Relaxed point defects in NaPt4Ga2 (P42/mnm)

Each is one defect in a periodic cell, named by the atoms that it adds and removes. Nearby atoms may have rearranged, and its site needn't be the most stable one. Unless it was free, the lattice is the bulk crystal's, which may come from another functional.

One Ga vacancy (Ga15Na8Pt32), relaxed in r2SCAN:
55
Lattice="-7.7368 -7.7368 0 0 7.7368 7.9572 -15.4737 15.4737 15.9143" pbc="T T T"
Na -7.526 -7.526 0
Ga -2.044 -2.044 0
Pt -7.025 -5.109 1.937
Pt -2.602 -0.625 1.991
Ga -1.71 1.762 1.996
Ga -9.871 -2.135 3.996
Pt -3.22 1.249 3.978
Ga -5.628 2.109 3.993
Pt -1.235 3.216 3.987
Pt -10.338 -0.625 5.966
Ga -9.447 1.762 5.961
Pt -7.025 2.628 6.02
Na -3.966 3.77 6.168
Pt -10.944 1.271 7.957
Ga -13.354 2.12 7.957
Pt -8.945 3.209 7.957
Pt -6.531 4.53 7.957
Ga -9.856 5.617 7.957
Pt -4.496 6.488 7.957
Na -7.742 7.732 7.957
Pt -14.822 2.624 9.942
Ga -5.962 5.96 9.936
Pt -5.113 8.389 9.942
Ga -9.513 9.512 9.936
Na -11.609 3.865 9.965
Pt -8.392 5.108 9.954
Pt -10.366 7.081 9.954
Pt -14.225 4.517 11.935
Pt -12.258 6.502 11.944
Na -7.748 7.725 11.904
Pt -10.957 8.985 11.937
Pt -8.972 10.952 11.927
Na -15.485 7.725 11.967
Ga -13.698 5.96 13.935
Pt -18.103 7.081 13.917
Pt -12.85 8.389 13.929
Ga -17.25 9.512 13.935
Pt -14.822 10.361 13.929
Na -11.609 11.602 13.906
Pt -8.392 12.844 13.917
Pt -18.681 8.943 15.914
Pt -16.723 10.977 15.914
Pt -14.203 12.266 15.914
Pt -12.264 14.265 15.914
Na -19.44 11.507 17.704
Pt -16.099 12.872 17.905
Ga -13.712 13.764 17.91
Pt -12.846 16.186 17.851
Pt -21.962 12.254 19.894
Ga -17.608 13.339 19.875
Pt -19.995 14.239 19.884
Ga -13.365 17.583 19.879
Ga -21.449 13.764 21.875
Pt -20.583 16.186 21.935
Pt -16.099 20.609 21.881
